Relaxed surfaces of Zr2TiN3 (Immm)

Miller indices refer to the conventional cell with roughly a = 3.2 Å, b = 4.5 Å, c = 9.6 Å. A slab's termination, or an adsorbate's site, needn't be the most stable one. Unless it was free, the lattice is the bulk crystal's, which may come from another functional.

A (010) slab (15 N, 5 Ti and 10 Zr atoms), relaxed in r2SCAN:
30
Lattice="3.1704 0 0 0 9.5029 0 0 0 23.9874" pbc="T T F"
N 1.585 4.751 7.448
N 1.585 1.508 7.463
N 1.585 7.995 7.463
Zr 0 3.139 7.585
Zr 0 6.363 7.585
Ti 0 0 7.712
N 0 3.234 9.729
Ti 1.585 4.751 9.719
N 0 6.269 9.729
N 0 0 9.801
Zr 1.585 1.57 9.762
Zr 1.585 7.933 9.762
Ti 0 0 11.994
N 1.585 1.529 11.994
Zr 0 3.195 11.994
N 1.585 4.751 11.994
Zr 0 6.308 11.994
N 1.585 7.974 11.994
N 0 0 14.186
Zr 1.585 1.57 14.226
Zr 1.585 7.933 14.226
N 0 3.234 14.258
Ti 1.585 4.751 14.268
N 0 6.269 14.258
Ti 0 0 16.276
Zr 0 3.139 16.403
Zr 0 6.363 16.403
N 1.585 1.508 16.524
N 1.585 4.751 16.539
N 1.585 7.995 16.524

A (103) slab (15 N, 5 Ti and 10 Zr atoms), relaxed in r2SCAN:
30
Lattice="4.4937 0 0 -2.2469 6.7225 0 0 0 24.0473" pbc="T T F"
N 0 2.192 7.466
N 2.247 4.538 7.526
N 0 6.721 7.505
Zr 2.247 2.207 7.616
Zr 0 4.528 7.62
Ti 2.247 6.704 7.751
Zr 0 2.248 9.791
N 2.247 2.292 9.799
N 0 4.48 9.759
Ti 2.247 4.48 9.777
Zr 0 6.718 9.795
N 2.247 6.67 9.779
Zr 0 0.011 12.039
N 0 2.237 12.024
Ti 2.247 2.237 12.024
N 2.247 4.432 11.968
Zr 0 4.463 12.008
N 2.247 0.042 12.079
N 2.247 2.181 14.249
Zr 0 2.226 14.256
N 0 4.526 14.268
Zr 2.247 4.479 14.253
Ti 0 6.716 14.271
N 2.247 6.716 14.289
Ti 0 4.492 16.296
Zr 2.247 2.267 16.431
Zr 2.247 6.669 16.428
N 2.247 4.475 16.543
N 0 6.658 16.521
N 0 2.282 16.582
